Relaxed structures from a DFT study of gaseous SnF(NH2); name: amidofluorotin

They can include metastable forms and fragments. An ion may have rearranged or come apart. Learned potentials proposed many of the starting structures.

The neutral form of SnF(NH2) (1 F, 2 H, 1 N and 1 Sn atoms, singlet), relaxed in ωB97X-D3(BJ):
5
pbc="F F F"
Sn -0.23 -0.133 1.442
F 0.388 -1.905 0.903
N -0.084 0.562 -0.426
H 0.228 -0.022 -1.188
H -0.303 1.498 -0.731

The cation of SnF(NH2) (1 F, 2 H, 1 N and 1 Sn atoms, charge +1, doublet), relaxed in ωB97X-D3(BJ):
5
pbc="F F F"
Sn -0.245 -0.695 1.591
F 0.516 -1.937 0.366
N -0.131 0.689 -0.311
H 0.247 0.277 -1.171
H -0.388 1.666 -0.476

The anion of SnF(NH2) (1 F, 2 H, 1 N and 1 Sn atoms, charge -1, doublet), relaxed in ωB97X-D3(BJ):
5
pbc="F F F"
Sn 0.133 -0.141 1.492
F 1.429 -1.46 0.603
N -0.635 0.648 -0.323
H -1.039 -0.093 -0.889
H 0.113 1.045 -0.884
